Relaxed structures: RhPdO2

In RhPdO2, every Rh atom was replaced by Co, Ru or Ir. Each began in the structure of RhPdO2, and the atoms and the lattice relaxed within its symmetry.

RhPdO2 (R-3m), relaxed in vdW-DF3-opt1 (Quantum ESPRESSO):
{"group": "R-3m", "cell": {"a": 3.023, "c": 18.089}, "sites": [["O", "6c", 0, 0, 0.1102], ["Pd", "3a", 0, 0, 0], ["Rh", "3b", 0, 0, 0.5]]}

RhPdO2 (R-3m), relaxed in AM05 (VASP):
{"group": "R-3m", "cell": {"a": 3.017, "c": 17.95}, "sites": [["O", "6c", 0, 0, 0.1103], ["Pd", "3a", 0, 0, 0], ["Rh", "3b", 0, 0, 0.5]]}

RhPdO2 (R-3m), relaxed in r2SCAN+rVV10 (our DFT code):
{"group": "R-3m", "cell": {"a": 3.02, "c": 18.084}, "sites": [["O", "6c", 0, 0, 0.1101], ["Pd", "3a", 0, 0, 0], ["Rh", "3b", 0, 0, 0.5]]}

RhPdO2 (R-3m), relaxed in HSE06 (our DFT code):
{"group": "R-3m", "cell": {"a": 3.033, "c": 17.893}, "sites": [["O", "6c", 0, 0, 0.1108], ["Pd", "3a", 0, 0, 0], ["Rh", "3b", 0, 0, 0.5]]}

RhPdO2 (R-3m), relaxed in HISS+SOC (our DFT code):
{"group": "R-3m", "cell": {"a": 3.028, "c": 17.852}, "sites": [["O", "6c", 0, 0, 0.1107], ["Pd", "3a", 0, 0, 0], ["Rh", "3b", 0, 0, 0.5]]}

RhPdO2 (R-3m), relaxed in vdW-DF-cx (SIESTA):
{"group": "R-3m", "cell": {"a": 3.02, "c": 18.182}, "sites": [["O", "6c", 0, 0, 0.1099], ["Pd", "3a", 0, 0, 0], ["Rh", "3b", 0, 0, 0.5]]}

CoPdO2 (R-3m), relaxed in vdW-DF3-opt1 (Quantum ESPRESSO):
{"group": "R-3m", "cell": {"a": 2.81, "c": 17.712}, "sites": [["Co", "3b", 0, 0, 0.5], ["O", "6c", 0, 0, 0.1128], ["Pd", "3a", 0, 0, 0]]}

CoPdO2 (R-3m), relaxed in HISS+SOC (our DFT code):
{"group": "R-3m", "cell": {"a": 2.819, "c": 17.564}, "sites": [["Co", "3b", 0, 0, 0.5], ["O", "6c", 0, 0, 0.1126], ["Pd", "3a", 0, 0, 0]]}

CoPdO2 (R-3m), relaxed in vdW-DF-cx (SIESTA):
{"group": "R-3m", "cell": {"a": 2.819, "c": 17.804}, "sites": [["Co", "3b", 0, 0, 0.5], ["O", "6c", 0, 0, 0.1123], ["Pd", "3a", 0, 0, 0]]}

RuPdO2 (R-3m), unstable to distortion according to a learned potential, relaxed in PBEsol (our DFT code) (doubtful: two programs disagree under PBEsol):
{"group": "R-3m", "cell": {"a": 2.823, "c": 19.39}, "sites": [["O", "6c", 0, 0, 0.1034], ["Pd", "3a", 0, 0, 0], ["Ru", "3b", 0, 0, 0.5]]}

RuPdO2 (R-3m), unstable to distortion according to a learned potential, relaxed in vdW-DF3-opt1 (Quantum ESPRESSO):
{"group": "R-3m", "cell": {"a": 2.838, "c": 19.442}, "sites": [["O", "6c", 0, 0, 0.1037], ["Pd", "3a", 0, 0, 0], ["Ru", "3b", 0, 0, 0.5]]}

RuPdO2 (R-3m), unstable to distortion according to a learned potential, relaxed in AM05 (VASP):
{"group": "R-3m", "cell": {"a": 2.817, "c": 19.397}, "sites": [["O", "6c", 0, 0, 0.1033], ["Pd", "3a", 0, 0, 0], ["Ru", "3b", 0, 0, 0.5]]}

RuPdO2 (R-3m), unstable to distortion according to a learned potential, relaxed in r2SCAN+rVV10 (our DFT code):
{"group": "R-3m", "cell": {"a": 2.852, "c": 19.298}, "sites": [["O", "6c", 0, 0, 0.1041], ["Pd", "3a", 0, 0, 0], ["Ru", "3b", 0, 0, 0.5]]}

RuPdO2 (R-3m), unstable to distortion according to a learned potential, relaxed in HSE06 (our DFT code):
{"group": "R-3m", "cell": {"a": 2.863, "c": 19.077}, "sites": [["O", "6c", 0, 0, 0.1043], ["Pd", "3a", 0, 0, 0], ["Ru", "3b", 0, 0, 0.5]]}

RuPdO2 (R-3m), unstable to distortion according to a learned potential, relaxed in HISS+SOC (our DFT code):
{"group": "R-3m", "cell": {"a": 2.958, "c": 18.488}, "sites": [["O", "6c", 0, 0, 0.107], ["Pd", "3a", 0, 0, 0], ["Ru", "3b", 0, 0, 0.5]]}

RuPdO2 (R-3m), unstable to distortion according to a learned potential, relaxed in vdW-DF-cx (SIESTA):
{"group": "R-3m", "cell": {"a": 2.831, "c": 19.542}, "sites": [["O", "6c", 0, 0, 0.1034], ["Pd", "3a", 0, 0, 0], ["Ru", "3b", 0, 0, 0.5]]}

IrPdO2 (R-3m), relaxed in PBEsol (our DFT code) (doubtful: two programs disagree under PBEsol):
{"group": "R-3m", "cell": {"a": 3.119, "c": 17.616}, "sites": [["Ir", "3b", 0, 0, 0.5], ["O", "6c", 0, 0, 0.1133], ["Pd", "3a", 0, 0, 0]]}

IrPdO2 (R-3m), relaxed in vdW-DF3-opt1 (Quantum ESPRESSO):
{"group": "R-3m", "cell": {"a": 3.118, "c": 17.787}, "sites": [["Ir", "3b", 0, 0, 0.5], ["O", "6c", 0, 0, 0.113], ["Pd", "3a", 0, 0, 0]]}

IrPdO2 (R-3m), relaxed in AM05 (VASP):
{"group": "R-3m", "cell": {"a": 3.122, "c": 17.637}, "sites": [["Ir", "3b", 0, 0, 0.5], ["O", "6c", 0, 0, 0.1131], ["Pd", "3a", 0, 0, 0]]}

IrPdO2 (R-3m), relaxed in r2SCAN+rVV10 (our DFT code):
{"group": "R-3m", "cell": {"a": 3.119, "c": 17.753}, "sites": [["Ir", "3b", 0, 0, 0.5], ["O", "6c", 0, 0, 0.113], ["Pd", "3a", 0, 0, 0]]}

IrPdO2 (R-3m), relaxed in HSE06 (our DFT code):
{"group": "R-3m", "cell": {"a": 3.126, "c": 17.619}, "sites": [["Ir", "3b", 0, 0, 0.5], ["O", "6c", 0, 0, 0.1132], ["Pd", "3a", 0, 0, 0]]}

IrPdO2 (R-3m), relaxed in HISS+SOC (our DFT code):
{"group": "R-3m", "cell": {"a": 3.122, "c": 17.619}, "sites": [["Ir", "3b", 0, 0, 0.5], ["O", "6c", 0, 0, 0.1127], ["Pd", "3a", 0, 0, 0]]}

IrPdO2 (R-3m), relaxed in vdW-DF-cx (SIESTA):
{"group": "R-3m", "cell": {"a": 3.117, "c": 17.855}, "sites": [["Ir", "3b", 0, 0, 0.5], ["O", "6c", 0, 0, 0.1127], ["Pd", "3a", 0, 0, 0]]}

CoPdO2 (R-3m), held on the lattice of RhPdO2, relaxed in r2SCAN (our DFT code):
{"group": "R-3m", "cell": {"a": 3.036, "c": 18.094}, "sites": [["Co", "3b", 0, 0, 0.5], ["O", "6c", 0, 0, 0.1147], ["Pd", "3a", 0, 0, 0]]}

CoPdO2 (R-3m), held on the lattice of RhPdO2, relaxed in PBEsol (our DFT code):
{"group": "R-3m", "cell": {"a": 3.017, "c": 17.967}, "sites": [["Co", "3b", 0, 0, 0.5], ["O", "6c", 0, 0, 0.1147], ["Pd", "3a", 0, 0, 0]]}

CoPdO2 (R-3m), held on the lattice of RhPdO2, relaxed in vdW-DF3-opt1 (Quantum ESPRESSO):
{"group": "R-3m", "cell": {"a": 3.023, "c": 18.089}, "sites": [["Co", "3b", 0, 0, 0.5], ["O", "6c", 0, 0, 0.1151], ["Pd", "3a", 0, 0, 0]]}

CoPdO2 (R-3m), held on the lattice of RhPdO2, relaxed in AM05 (VASP):
{"group": "R-3m", "cell": {"a": 3.017, "c": 17.95}, "sites": [["Co", "3b", 0, 0, 0.5], ["O", "6c", 0, 0, 0.1146], ["Pd", "3a", 0, 0, 0]]}

CoPdO2 (R-3m), held on the lattice of RhPdO2, relaxed in r2SCAN+rVV10 (our DFT code):
{"group": "R-3m", "cell": {"a": 3.02, "c": 18.084}, "sites": [["Co", "3b", 0, 0, 0.5], ["O", "6c", 0, 0, 0.1146], ["Pd", "3a", 0, 0, 0]]}

CoPdO2 (R-3m), held on the lattice of RhPdO2, relaxed in HSE06 (our DFT code):
{"group": "R-3m", "cell": {"a": 3.033, "c": 17.893}, "sites": [["Co", "3b", 0, 0, 0.5], ["O", "6c", 0, 0, 0.1146], ["Pd", "3a", 0, 0, 0]]}

CoPdO2 (R-3m), held on the lattice of RhPdO2, relaxed in HISS+SOC (our DFT code):
{"group": "R-3m", "cell": {"a": 3.028, "c": 17.853}, "sites": [["Co", "3b", 0, 0, 0.5], ["O", "6c", 0, 0, 0.1147], ["Pd", "3a", 0, 0, 0]]}

CoPdO2 (R-3m), held on the lattice of RhPdO2, relaxed in vdW-DF-cx (SIESTA):
{"group": "R-3m", "cell": {"a": 3.02, "c": 18.182}, "sites": [["Co", "3b", 0, 0, 0.5], ["O", "6c", 0, 0, 0.1144], ["Pd", "3a", 0, 0, 0]]}
